Relaxed crystal structures

Mg5Se4S (Cmc21), relaxed in HSEsol:
{"group": "Cmc2_1", "cell": {"a": 20.842, "b": 7.213, "c": 6.679}, "sites": [["Mg", "4a", 0, 0.3454, 0.004], ["Mg", "8b", 0.1997, 0.3311, -0.014], ["Mg", "8b", 0.4045, 0.3295, -0.014], ["S", "4a", 0, 0.3378, 0.3716], ["Se", "8b", 0.1982, 0.3318, 0.3692], ["Se", "8b", 0.4027, 0.332, 0.3704]]}

MgZn2Se3 (Cmc21), relaxed in HSE06:
{"group": "Cmc2_1", "cell": {"a": 12.282, "b": 7.09, "c": 6.674}, "sites": [["Mg", "4a", 0, 0.3305, 0], ["Zn", "8b", 0.3317, 0.335, 0.0011], ["Se", "4a", 0, 0.3228, 0.3857], ["Se", "8b", 0.328, 0.3385, 0.372]]}
